Relaxed structures from a DFT study of Cu substituting for Si at the Σ5 (210)[001] symmetric tilt grain boundary in diamond-cubic Si

They can include metastable forms and reference structures, such as a clean host or a free molecule. Learned potentials proposed many of the starting structures, and made any amorphous part.

A periodic cell (CuSi143, net moment 1 μB), relaxed in r2SCAN:
144
Lattice="8.1664 6.0868 0 -8.1664 6.0868 0 0 0 29.2771" pbc="T T T"
Si -2.728 2.886 -0.003
Si 2.715 2.886 -0.003
Si -0.008 8.972 0.001
Si -0.92 4.271 0.756
Si 4.52 4.275 0.752
Si 1.801 10.357 0.759
Si -7.701 6.154 1.107
Si -2.258 6.154 1.108
Si 3.185 6.159 1.104
Si 1.738 1.871 1.861
Si -0.992 7.961 1.867
Si 4.46 7.959 1.862
Si 0.365 3.637 2.58
Si -2.366 9.73 2.577
Si 3.087 9.723 2.583
Si 1.759 5.516 2.947
Si -3.68 5.511 2.954
Si 7.205 5.511 2.951
Si -5.037 7.317 3.648
Si 5.851 7.317 3.649
Si 0.403 7.318 3.652
Si -0.999 3.053 4.367
Si 1.721 9.139 4.369
Si -3.736 9.153 4.36
Si -2.358 4.916 4.836
Si 3.073 4.932 4.835
Si 0.365 11.005 4.832
Si -6.422 6.716 5.473
Si -0.986 6.723 5.48
Si 4.469 6.718 5.476
Si -2.336 8.544 6.131
Si 0.392 2.445 6.153
Si 3.11 8.527 6.155
Si -3.707 4.307 6.676
Si 1.706 4.336 6.673
Si -0.979 10.401 6.679
Si -5.083 6.107 7.315
Si 5.817 6.12 7.32
Si 0.324 6.135 7.351
Si -3.728 7.94 7.927
Si -0.974 1.832 7.97
Si 1.736 7.917 7.976
Si -2.331 3.697 8.491
Si 3.099 3.722 8.461
Si 0.389 9.777 8.499
Si -6.387 5.5 9.189
Si -1.05 5.543 9.216
Si 4.482 5.508 9.165
Si 0.386 1.213 9.801
Si 3.09 7.298 9.811
Si -2.516 7.355 9.832
Si -3.703 3.073 10.281
Si 1.724 3.098 10.251
Si -1.02 9.141 10.275
Si -4.988 4.91 11.008
Si 0.383 4.908 11
Si 5.877 4.903 10.987
Si 1.776 6.683 11.687
Si 7.245 6.692 11.687
Cu -3.601 6.659 11.782
Si 3.175 2.472 11.938
Si -2.331 2.468 12.056
Si 0.345 8.53 12.061
Si -0.956 4.218 12.804
Si 4.505 4.219 12.766
Si 1.764 10.293 12.761
Si -7.66 6.019 13.524
Si 3.204 6.017 13.524
Si -2.317 5.947 13.591
Si 1.935 1.763 13.802
Si -0.932 7.835 13.874
Si 4.553 7.899 13.874
Si 0.068 3.155 14.598
Si -2.699 9.26 14.627
Si 2.738 9.28 14.635
Si -1.778 1.813 15.387
Si -4.482 7.863 15.391
Si 0.922 7.892 15.383
Si 2.26 6.013 15.743
Si 7.717 6.014 15.742
Si -3.142 5.995 15.814
Si -4.456 4.206 16.513
Si 1 4.192 16.481
Si -1.73 10.294 16.486
Si -3.076 2.443 17.212
Si 2.376 2.434 17.199
Si -0.359 8.53 17.214
Si -7.202 6.661 17.591
Si -1.747 6.658 17.637
Si 3.687 6.659 17.585
Si -0.392 4.843 18.281
Si -5.854 4.854 18.292
Si 5.043 4.854 18.276
Si -1.723 3.035 19.004
Si 3.726 3.033 18.994
Si 0.995 9.123 19.005
Si -0.366 1.172 19.469
Si -3.086 7.264 19.494
Si 2.357 7.261 19.466
Si -4.474 5.467 20.117
Si 0.981 5.459 20.109
Si 6.415 5.464 20.109
Si 2.335 3.65 20.783
Si -3.117 3.654 20.787
Si -0.398 9.74 20.789
Si 0.98 1.79 21.308
Si -1.744 7.88 21.327
Si 3.7 7.877 21.308
Si -5.82 6.074 21.958
Si -0.373 6.071 21.951
Si 5.069 6.073 21.952
Si -1.746 4.272 22.601
Si 3.7 4.27 22.601
Si 0.974 10.359 22.603
Si -0.399 2.407 23.12
Si -3.122 8.495 23.133
Si 2.321 8.493 23.12
Si -4.481 6.684 23.803
Si 0.964 6.683 23.798
Si 6.408 6.684 23.798
Si -3.099 4.887 24.439
Si 2.346 4.887 24.437
Si -0.377 10.975 24.44
Si 0.986 3.026 24.907
Si -1.735 9.114 24.914
Si 3.707 9.113 24.907
Si -5.864 7.294 25.627
Si -0.419 7.293 25.625
Si 5.025 7.293 25.624
Si -7.222 5.492 26.322
Si -1.778 5.491 26.321
Si 3.667 5.491 26.32
Si -0.377 3.62 26.691
Si -3.099 9.708 26.695
Si 2.344 9.707 26.692
Si -1.754 1.86 27.412
Si -4.476 7.947 27.413
Si 0.966 7.947 27.414
Si -3.201 6.146 28.165
Si 2.243 6.147 28.162
Si 7.688 6.147 28.165
Si -4.539 4.264 28.515
Si 0.906 4.265 28.514
Si -1.816 10.353 28.516

A periodic cell (CuSi143, net moment 0.6 μB), relaxed in r2SCAN:
144
Lattice="8.1664 6.0868 0 -8.1664 6.0868 0 0 0 29.2771" pbc="T T T"
Si -2.718 2.868 0.003
Si 2.726 2.868 0.004
Si 0.003 8.956 0.003
Si -0.904 4.248 0.771
Si 4.54 4.245 0.769
Si 1.817 10.337 0.762
Si -7.683 6.136 1.111
Si -2.24 6.134 1.113
Si 3.203 6.126 1.132
Si 1.76 1.848 1.873
Si -0.959 7.931 1.873
Si 4.482 7.934 1.871
Si 0.389 3.613 2.599
Si -2.332 9.698 2.594
Si 3.109 9.701 2.586
Si -3.655 5.486 2.963
Si 1.797 5.473 3.007
Si 7.237 5.486 2.96
Si -5.008 7.293 3.662
Si 0.435 7.289 3.668
Si 5.882 7.291 3.659
Si -0.966 3.024 4.39
Si -3.681 9.105 4.391
Si 1.756 9.112 4.377
Si -2.325 4.891 4.846
Si 0.401 10.979 4.842
Si 3.13 4.868 4.911
Si -6.383 6.688 5.494
Si -0.939 6.681 5.5
Si 4.515 6.689 5.495
Si 0.428 2.411 6.182
Si -2.295 8.499 6.184
Si 3.153 8.501 6.16
Si -3.672 4.284 6.686
Si -0.943 10.371 6.683
Si 1.79 4.24 6.785
Si -5.035 6.092 7.341
Si 0.418 6.071 7.339
Si 5.863 6.091 7.339
Si -0.926 1.811 8.012
Si -3.658 7.883 8.011
Si 1.776 7.891 7.968
Si -2.295 3.671 8.5
Si 0.444 9.769 8.488
Si 3.145 3.614 8.67
Si -6.376 5.5 9.191
Si -0.914 5.459 9.178
Si 4.499 5.483 9.16
Si -2.292 7.258 9.831
Si 3.116 7.281 9.806
Si 0.44 1.225 9.873
Si -3.711 3.074 10.269
Si -0.951 9.143 10.254
Si 1.818 3.009 10.598
Si 5.906 4.892 10.938
Si -4.981 4.932 11.012
Si 0.442 4.866 11.032
Si -3.604 6.731 11.711
Si 1.787 6.689 11.685
Si 7.21 6.691 11.667
Si -2.366 2.468 12.049
Si 0.403 8.572 12.042
Cu 3.232 2.421 12.348
Si 4.556 4.289 12.71
Si -0.995 4.229 12.766
Si 1.76 10.348 12.763
Si -7.775 5.995 13.522
Si -2.222 6.037 13.511
Si 3.206 6.019 13.503
Si 1.574 1.878 13.725
Si -0.896 7.924 13.849
Si 4.5 7.93 13.864
Si 2.698 9.314 14.63
Si -2.684 9.353 14.561
Si -0.112 3.227 14.664
Si -4.578 7.986 15.149
Si -1.877 1.826 15.405
Si 0.9 7.929 15.386
Si 2.23 6.037 15.713
Si 7.642 6.036 15.742
Si -3.259 6.087 15.67
Si -4.493 4.266 16.474
Si 0.932 4.255 16.472
Si -1.772 10.311 16.495
Si 2.317 2.463 17.068
Si -3.147 2.486 17.219
Si -0.395 8.556 17.208
Si -7.243 6.693 17.549
Si -1.834 6.707 17.545
Si 3.631 6.687 17.574
Si -0.472 4.896 18.25
Si -5.892 4.891 18.262
Si 4.995 4.882 18.263
Si 3.667 3.043 18.906
Si -1.765 3.065 18.989
Si 0.966 9.151 18.99
Si -0.399 1.202 19.441
Si -3.135 7.29 19.441
Si 2.314 7.282 19.459
Si -4.509 5.49 20.092
Si 0.918 5.49 20.082
Si 6.384 5.487 20.086
Si 2.283 3.663 20.719
Si -3.153 3.677 20.776
Si -0.426 9.764 20.773
Si 0.945 1.805 21.287
Si -1.779 7.897 21.285
Si 3.671 7.892 21.295
Si -5.848 6.091 21.941
Si -0.41 6.09 21.938
Si 5.045 6.089 21.936
Si -1.775 4.285 22.591
Si 3.667 4.277 22.551
Si 0.952 10.372 22.59
Si -0.424 2.418 23.108
Si -3.148 8.506 23.105
Si 2.3 8.504 23.112
Si -4.5 6.692 23.788
Si 0.942 6.69 23.783
Si 6.389 6.688 23.787
Si -3.117 4.894 24.435
Si 2.329 4.889 24.412
Si -0.392 10.98 24.434
Si 0.973 3.027 24.896
Si -1.751 9.115 24.896
Si 3.694 9.114 24.9
Si -5.874 7.295 25.621
Si -0.429 7.294 25.619
Si 5.014 7.293 25.62
Si -7.228 5.487 26.317
Si -1.784 5.488 26.317
Si 3.657 5.484 26.309
Si -0.38 3.617 26.69
Si -3.103 9.703 26.69
Si 2.342 9.701 26.693
Si -1.752 1.849 27.409
Si -4.475 7.936 27.411
Si 0.97 7.934 27.412
Si -3.196 6.136 28.168
Si 2.246 6.132 28.175
Si 7.692 6.136 28.168
Si -4.529 4.25 28.516
Si 0.911 4.246 28.518
Si -1.81 10.337 28.517

A periodic cell (CuSi143, net moment 1 μB), relaxed in r2SCAN:
144
Lattice="8.1664 6.0868 0 -8.1664 6.0868 0 0 0 29.2771" pbc="T T T"
Si -2.723 2.878 -0.003
Si 2.723 2.877 0.001
Si -0.91 4.255 0.757
Si 4.536 4.254 0.763
Si 1.811 10.343 0.758
Si -7.688 6.141 1.109
Si -2.244 6.14 1.102
Si 3.203 6.139 1.103
Si -0.967 7.941 1.849
Si 1.756 1.852 1.864
Si 4.477 7.939 1.86
Si 0.383 3.617 2.576
Si -2.336 9.701 2.581
Si 3.105 9.704 2.576
Si -3.66 5.487 2.945
Si 1.788 5.486 2.944
Si 7.23 5.487 2.954
Si -5.011 7.291 3.647
Si 0.435 7.296 3.623
Si 5.874 7.292 3.643
Si -0.974 3.024 4.361
Si -3.691 9.108 4.369
Si 1.746 9.111 4.36
Si -2.328 4.891 4.821
Si 3.119 4.886 4.821
Si 0.394 10.975 4.833
Si -0.94 6.69 5.441
Si -6.389 6.684 5.474
Si 4.497 6.683 5.469
Si 0.421 2.41 6.143
Si -2.289 8.49 6.15
Si 3.142 8.496 6.141
Si -3.678 4.273 6.655
Si 1.774 4.274 6.656
Si -0.949 10.362 6.675
Si -5.039 6.075 7.316
Si 0.409 6.09 7.271
Si 5.846 6.08 7.312
Si -0.951 1.796 7.957
Si -3.658 7.868 7.967
Si 1.774 7.884 7.959
Si -2.302 3.664 8.463
Si 3.16 3.65 8.459
Si 0.429 9.748 8.49
Si -0.926 5.475 9.094
Si -6.373 5.472 9.167
Si 4.497 5.471 9.151
Si 0.407 1.185 9.792
Si -2.308 7.249 9.816
Si 3.117 7.264 9.804
Si 1.778 3.042 10.241
Si -3.672 3.042 10.264
Si -0.967 9.13 10.272
Si 0.388 4.837 10.917
Si -4.989 4.859 10.999
Si 5.874 4.865 10.976
Si -3.565 6.595 11.739
Si 1.752 6.645 11.66
Si 7.234 6.675 11.664
Si 3.137 2.432 12.05
Si -2.286 2.48 12.037
Si 0.391 8.551 12.062
Cu -0.861 4.213 12.715
Si 4.478 4.229 12.763
Si 1.759 10.341 12.785
Si 3.175 6.026 13.513
Si -7.697 6.08 13.524
Si -2.079 5.92 13.672
Si 1.729 1.947 13.842
Si 4.527 7.919 13.837
Si -0.884 7.91 13.895
Si -2.731 9.287 14.627
Si 2.733 9.306 14.639
Si -0.199 3.326 14.709
Si -1.886 1.822 15.422
Si -4.58 7.947 15.373
Si 0.924 7.941 15.418
Si 2.22 6.026 15.742
Si 7.677 6.057 15.739
Si -3.223 6.064 15.784
Si -4.485 4.243 16.514
Si 0.926 4.24 16.538
Si -1.76 10.325 16.492
Si -3.146 2.464 17.25
Si 2.321 2.474 17.222
Si -0.385 8.568 17.231
Si -7.244 6.69 17.596
Si -1.806 6.712 17.623
Si 3.627 6.673 17.602
Si -5.887 4.887 18.293
Si -0.455 4.9 18.319
Si 5.007 4.881 18.283
Si -1.763 3.063 19.017
Si 3.683 3.068 19.01
Si 0.967 9.154 19.021
Si -0.4 1.202 19.477
Si -3.126 7.298 19.498
Si 2.313 7.282 19.485
Si -4.504 5.491 20.12
Si 0.93 5.495 20.139
Si 6.386 5.489 20.113
Si -3.151 3.677 20.801
Si 2.293 3.682 20.796
Si -0.425 9.768 20.802
Si 0.952 1.811 21.315
Si -1.772 7.904 21.33
Si 3.671 7.895 21.317
Si -5.845 6.095 21.964
Si -0.408 6.098 21.978
Si 5.044 6.093 21.959
Si -1.772 4.288 22.611
Si 3.674 4.291 22.607
Si 0.954 10.378 22.611
Si -0.422 2.423 23.128
Si -3.147 8.514 23.138
Si 2.299 8.509 23.13
Si -4.498 6.697 23.807
Si 0.945 6.698 23.812
Si 6.391 6.696 23.802
Si -3.117 4.899 24.449
Si 2.328 4.901 24.446
Si -0.393 10.988 24.449
Si 0.975 3.034 24.91
Si -1.748 9.124 24.916
Si 3.696 9.121 24.911
Si -5.876 7.301 25.632
Si -0.433 7.302 25.635
Si 5.013 7.3 25.629
Si -7.229 5.495 26.328
Si -1.785 5.494 26.326
Si 3.659 5.495 26.324
Si -0.382 3.623 26.696
Si -3.106 9.712 26.699
Si 2.338 9.71 26.696
Si -1.754 1.857 27.412
Si -4.476 7.944 27.414
Si 0.969 7.944 27.413
Si -3.202 6.143 28.167
Si 2.244 6.143 28.168
Si 7.688 6.146 28.172
Si -4.534 4.258 28.515
Si 0.912 4.257 28.516
Si -1.812 10.348 28.517
Si -0.001 8.969 29.27

A periodic cell (CuSi143, net moment 1 μB), relaxed in r2SCAN:
144
Lattice="8.1664 6.0868 0 -8.1664 6.0868 0 0 0 29.2771" pbc="T T T"
Si -2.725 2.857 0.001
Si 2.721 2.856 0.001
Si -0.001 8.941 -0.001
Si -0.913 4.234 0.757
Si 4.535 4.231 0.763
Si 1.809 10.316 0.768
Si -7.692 6.113 1.114
Si -2.251 6.114 1.107
Si 3.201 6.116 1.101
Si 1.752 1.826 1.861
Si -0.972 7.91 1.857
Si 4.474 7.914 1.862
Si 0.376 3.589 2.575
Si -2.341 9.672 2.582
Si 3.096 9.669 2.59
Si 1.783 5.457 2.937
Si -3.669 5.456 2.95
Si 7.223 5.458 2.958
Si -5.021 7.26 3.647
Si 0.423 7.252 3.637
Si 5.865 7.262 3.648
Si -0.982 2.994 4.36
Si -3.696 9.072 4.366
Si 1.728 9.07 4.371
Si -2.345 4.85 4.829
Si 3.112 4.853 4.81
Si 0.381 10.942 4.84
Si -0.945 6.634 5.467
Si 4.481 6.649 5.47
Si -6.402 6.656 5.473
Si 0.409 2.382 6.144
Si -2.292 8.447 6.143
Si 3.104 8.439 6.162
Si -3.722 4.229 6.645
Si 1.78 4.236 6.648
Si -0.966 10.322 6.678
Si -5.057 6.047 7.317
Si 0.388 6.015 7.327
Si 5.822 6.038 7.312
Si -0.983 1.757 7.941
Si -3.633 7.807 7.964
Si 1.744 7.831 8.002
Si 3.185 3.614 8.443
Si -2.369 3.595 8.454
Si 0.407 9.718 8.496
Si -0.934 5.308 9.153
Si -6.41 5.462 9.159
Si 4.486 5.451 9.169
Si 0.383 1.201 9.78
Si -2.284 7.188 9.832
Si 3.058 7.2 9.872
Si 1.694 3.126 10.144
Si -3.731 3.023 10.286
Si -0.974 9.1 10.286
Si -5.037 4.871 10.991
Cu 0.423 4.879 10.983
Si 5.883 4.868 10.989
Si -3.707 6.709 11.676
Si 7.228 6.707 11.672
Si 1.748 6.602 11.81
Si -2.294 2.535 12.045
Si 3.031 2.551 11.997
Si 0.377 8.529 12.086
Si 4.469 4.252 12.769
Si -0.942 4.378 12.774
Si 1.738 10.331 12.784
Si -7.691 6.07 13.524
Si -2.308 6.075 13.562
Si 3.247 6.072 13.58
Si 1.792 1.892 13.851
Si -0.932 7.936 13.902
Si 4.568 7.978 13.873
Si -0.009 3.289 14.634
Si -2.734 9.326 14.642
Si 2.727 9.321 14.642
Si -1.797 1.889 15.407
Si 0.914 7.937 15.406
Si -4.561 7.964 15.391
Si 7.69 6.077 15.743
Si -3.235 6.082 15.776
Si 2.264 6.065 15.778
Si -4.485 4.26 16.513
Si 0.972 4.267 16.514
Si -1.755 10.36 16.497
Si -3.098 2.503 17.229
Si 2.332 2.497 17.226
Si -0.382 8.59 17.221
Si -7.227 6.707 17.596
Si -1.789 6.721 17.6
Si 3.673 6.716 17.614
Si -5.877 4.9 18.298
Si -0.43 4.912 18.291
Si 5.023 4.903 18.294
Si -1.738 3.085 19.014
Si 3.703 3.08 19.007
Si 0.975 9.166 19.015
Si -0.387 1.214 19.476
Si -3.11 7.304 19.483
Si 2.336 7.305 19.485
Si -4.489 5.501 20.119
Si 0.955 5.505 20.118
Si 6.402 5.501 20.121
Si -3.134 3.688 20.798
Si 2.308 3.688 20.791
Si -0.414 9.773 20.8
Si 0.966 1.817 21.313
Si -1.759 7.905 21.32
Si 3.688 7.907 21.321
Si -5.834 6.098 21.962
Si -0.389 6.099 21.963
Si 5.054 6.098 21.962
Si -1.756 4.293 22.609
Si 3.686 4.291 22.605
Si 0.966 10.379 22.61
Si -0.412 2.422 23.126
Si -3.136 8.51 23.131
Si 2.311 8.511 23.133
Si -4.488 6.694 23.806
Si 0.957 6.694 23.805
Si 6.402 6.694 23.804
Si -3.107 4.895 24.447
Si 2.337 4.894 24.444
Si -0.385 10.982 24.448
Si 0.982 3.028 24.91
Si -1.739 9.115 24.912
Si 3.706 9.116 24.915
Si -5.87 7.291 25.631
Si -0.426 7.291 25.63
Si 5.02 7.291 25.63
Si -7.223 5.484 26.328
Si -1.779 5.483 26.327
Si 3.667 5.483 26.322
Si -0.379 3.609 26.697
Si -3.101 9.697 26.697
Si 2.343 9.698 26.699
Si -1.749 1.841 27.416
Si -4.472 7.93 27.414
Si 0.973 7.929 27.412
Si -3.201 6.125 28.169
Si 2.248 6.126 28.165
Si 7.69 6.125 28.174
Si -4.535 4.24 28.523
Si 0.913 4.241 28.517
Si -1.81 10.326 28.519

A periodic cell (CuSi143, net moment 1 μB), relaxed in r2SCAN:
144
Lattice="8.1664 6.0868 0 -8.1664 6.0868 0 0 0 29.2771" pbc="T T T"
Si -2.725 2.867 0.004
Si 2.718 2.867 0.003
Si -0.005 8.954 0.004
Si -0.913 4.248 0.769
Si 4.531 4.244 0.768
Si 1.808 10.335 0.764
Si -7.693 6.133 1.113
Si -2.25 6.133 1.113
Si 3.194 6.126 1.126
Si 1.75 1.846 1.872
Si -0.97 7.93 1.873
Si 4.472 7.931 1.87
Si 0.376 3.61 2.595
Si -2.344 9.697 2.593
Si 3.098 9.697 2.587
Si -3.667 5.482 2.961
Si 1.784 5.472 2.994
Si 7.224 5.483 2.962
Si -5.021 7.289 3.66
Si 0.423 7.285 3.665
Si 5.867 7.286 3.659
Si -0.982 3.02 4.384
Si -3.697 9.103 4.386
Si 1.743 9.107 4.377
Si -2.34 4.886 4.844
Si 0.388 10.973 4.843
Si 3.112 4.869 4.894
Si -6.399 6.684 5.491
Si -0.953 6.675 5.495
Si 4.496 6.682 5.495
Si 0.408 2.405 6.175
Si -2.306 8.494 6.174
Si 3.136 8.494 6.163
Si -3.687 4.277 6.685
Si -0.958 10.364 6.685
Si 1.767 4.243 6.758
Si -5.053 6.083 7.337
Si 0.396 6.068 7.339
Si 5.843 6.081 7.338
Si -0.954 1.805 8
Si -3.671 7.873 7.996
Si 1.757 7.883 7.972
Si -2.315 3.667 8.501
Si 0.423 9.759 8.495
Si 3.137 3.617 8.613
Si -6.398 5.492 9.184
Si -0.931 5.453 9.187
Si 4.483 5.473 9.167
Si -2.301 7.266 9.818
Si 3.104 7.271 9.807
Si 0.397 1.201 9.851
Si -3.732 3.066 10.27
Si -0.966 9.146 10.276
Si 1.79 2.987 10.494
Si -5.025 4.894 11.014
Si 0.448 4.854 11.027
Si 5.876 4.886 10.966
Si -3.597 6.65 11.705
Si 1.783 6.687 11.691
Si 7.182 6.698 11.679
Si -2.383 2.476 12.047
Si 0.413 8.59 12.056
Si -4.918 8.477 12.332
Si -0.976 4.202 12.771
Si 4.549 4.282 12.795
Si 1.712 10.419 12.8
Si -2.19 6.022 13.532
Si 3.193 6.036 13.53
Si -7.763 6.153 13.527
Si -0.867 7.922 13.862
Si 4.482 7.945 13.866
Cu 1.736 1.892 13.993
Si 2.691 9.343 14.627
Si -2.58 9.385 14.623
Si -0.123 3.152 14.651
Si -4.429 8.042 15.191
Si -1.911 1.84 15.42
Si 0.922 7.936 15.399
Si 2.22 6.029 15.729
Si -3.221 6.079 15.691
Si 7.663 6.083 15.743
Si 0.914 4.232 16.441
Si -4.498 4.279 16.481
Si -1.704 10.35 16.538
Si 2.328 2.468 17.045
Si -3.17 2.492 17.234
Si -0.37 8.556 17.224
Si -7.233 6.714 17.553
Si -1.801 6.704 17.563
Si 3.626 6.681 17.588
Si -5.892 4.905 18.268
Si -0.452 4.883 18.255
Si 5.009 4.889 18.273
Si 3.684 3.044 18.899
Si -1.767 3.068 18.993
Si 0.983 9.153 19.005
Si -0.392 1.212 19.444
Si -3.125 7.289 19.443
Si 2.319 7.277 19.474
Si -4.506 5.495 20.096
Si 0.924 5.485 20.092
Si 6.396 5.494 20.095
Si 2.296 3.661 20.716
Si -3.152 3.68 20.781
Si -0.42 9.766 20.779
Si 0.949 1.81 21.291
Si -1.773 7.899 21.289
Si 3.677 7.892 21.305
Si -5.846 6.094 21.945
Si -0.409 6.088 21.943
Si 5.053 6.091 21.943
Si -1.775 4.286 22.597
Si 3.675 4.277 22.551
Si 0.956 10.373 22.595
Si -0.421 2.421 23.112
Si -3.144 8.506 23.107
Si 2.301 8.504 23.118
Si -4.499 6.694 23.791
Si 0.943 6.69 23.787
Si 6.393 6.69 23.793
Si -3.119 4.895 24.439
Si 2.33 4.888 24.41
Si -0.391 10.981 24.438
Si 0.972 3.029 24.899
Si -1.75 9.116 24.899
Si 3.693 9.114 24.905
Si -5.876 7.295 25.623
Si -0.431 7.293 25.621
Si 5.013 7.294 25.623
Si -7.229 5.487 26.321
Si -1.787 5.488 26.32
Si 3.656 5.484 26.307
Si -0.384 3.617 26.692
Si -3.107 9.702 26.691
Si 2.338 9.701 26.696
Si -1.756 1.849 27.412
Si -4.479 7.937 27.412
Si 0.965 7.934 27.414
Si -3.202 6.136 28.17
Si 2.241 6.131 28.171
Si 7.686 6.135 28.17
Si -4.536 4.25 28.519
Si 0.905 4.247 28.519
Si -1.816 10.336 28.517

A periodic cell (CuSi143, net moment 1 μB), relaxed in r2SCAN:
144
Lattice="8.1664 6.0868 0 -8.1664 6.0868 0 0 0 29.2771" pbc="T T T"
Si -2.723 2.881 0.002
Si 2.721 2.881 0.004
Si -0.001 8.965 0.003
Si -0.914 4.264 0.762
Si 4.531 4.261 0.765
Si 1.808 10.348 0.761
Si -7.693 6.145 1.113
Si -2.252 6.146 1.111
Si 3.196 6.146 1.114
Si 1.746 1.861 1.867
Si -0.975 7.945 1.868
Si 4.471 7.948 1.867
Si 0.373 3.626 2.585
Si -2.347 9.71 2.588
Si 3.093 9.709 2.584
Si -3.676 5.497 2.953
Si 1.775 5.496 2.959
Si 7.219 5.496 2.959
Si -5.028 7.302 3.655
Si 0.415 7.298 3.657
Si 5.864 7.302 3.653
Si -0.989 3.038 4.37
Si -3.709 9.121 4.375
Si 1.731 9.121 4.371
Si -2.354 4.898 4.832
Si 3.102 4.9 4.839
Si 0.377 10.986 4.841
Si -6.411 6.699 5.482
Si -0.972 6.689 5.482
Si 4.482 6.698 5.48
Si 0.401 2.428 6.156
Si -2.318 8.508 6.161
Si 3.119 8.505 6.156
Si -3.704 4.291 6.67
Si 1.754 4.288 6.68
Si -0.974 10.377 6.681
Si -5.067 6.096 7.327
Si 0.367 6.078 7.328
Si 5.826 6.098 7.325
Si -0.977 1.821 7.968
Si -3.69 7.894 7.977
Si 1.73 7.887 7.958
Si -2.342 3.675 8.487
Si 3.134 3.68 8.494
Si 0.404 9.766 8.493
Si -6.417 5.504 9.172
Si -0.967 5.465 9.188
Si 4.484 5.495 9.171
Si 0.379 1.227 9.805
Si -2.332 7.278 9.813
Si 3.056 7.263 9.799
Si -3.778 3.056 10.237
Si 1.753 3.076 10.289
Si -0.983 9.15 10.278
Si -5.044 4.898 11.003
Si 5.888 4.897 10.987
Si 0.384 4.847 11.053
Si -3.633 6.659 11.701
Si 1.742 6.687 11.701
Si 7.209 6.725 11.673
Si -2.447 2.437 12.01
Si 3.164 2.488 12.046
Si 0.371 8.602 12.081
Si -1.031 4.079 12.809
Si 4.51 4.258 12.777
Si 1.714 10.417 12.808
Si 3.167 6.019 13.53
Si -7.688 6.226 13.545
Si -2.205 5.976 13.551
Si 1.918 2 13.922
Si -0.91 7.901 13.883
Si 4.448 7.933 13.854
Cu -0.001 3.121 14.641
Si -2.677 9.327 14.643
Si 2.675 9.327 14.64
Si -1.92 2.001 15.36
Si -4.45 7.933 15.428
Si 0.909 7.901 15.401
Si 2.204 5.976 15.732
Si 7.686 6.226 15.738
Si -3.169 6.019 15.753
Si 1.029 4.08 16.474
Si -4.512 4.258 16.507
Si -1.716 10.417 16.475
Si -3.165 2.489 17.236
Si -0.373 8.602 17.202
Si 2.446 2.438 17.273
Si -7.21 6.725 17.61
Si -1.744 6.687 17.582
Si 3.632 6.66 17.581
Si -0.385 4.848 18.231
Si -5.89 4.897 18.295
Si 5.042 4.898 18.28
Si -1.754 3.077 18.994
Si 3.776 3.056 19.045
Si 0.981 9.15 19.005
Si -0.38 1.227 19.478
Si -3.058 7.263 19.484
Si 2.331 7.279 19.47
Si -4.485 5.495 20.112
Si 0.966 5.465 20.095
Si 6.416 5.504 20.111
Si -3.135 3.68 20.788
Si 2.341 3.675 20.796
Si -0.406 9.766 20.79
Si 0.976 1.821 21.315
Si -1.731 7.887 21.324
Si 3.689 7.894 21.306
Si -5.827 6.098 21.957
Si -0.368 6.078 21.955
Si 5.066 6.096 21.956
Si -1.755 4.288 22.603
Si 3.703 4.291 22.613
Si 0.972 10.377 22.602
Si -0.402 2.428 23.127
Si -3.12 8.505 23.127
Si 2.317 8.508 23.122
Si -4.484 6.698 23.803
Si 0.97 6.689 23.801
Si 6.409 6.699 23.801
Si -3.103 4.9 24.443
Si -0.378 10.986 24.442
Si 2.352 4.898 24.451
Si 0.988 3.038 24.913
Si -1.732 9.121 24.912
Si 3.708 9.121 24.908
Si -5.865 7.302 25.63
Si -0.417 7.298 25.626
Si 5.027 7.302 25.628
Si -7.22 5.496 26.325
Si -1.776 5.496 26.324
Si 3.674 5.497 26.33
Si -0.374 3.626 26.698
Si -3.095 9.709 26.698
Si 2.346 9.71 26.695
Si -1.748 1.861 27.416
Si -4.472 7.948 27.416
Si 0.974 7.945 27.415
Si -3.197 6.146 28.169
Si 2.251 6.146 28.172
Si 7.692 6.145 28.171
Si -4.533 4.262 28.518
Si 0.912 4.264 28.521
Si -1.81 10.348 28.522
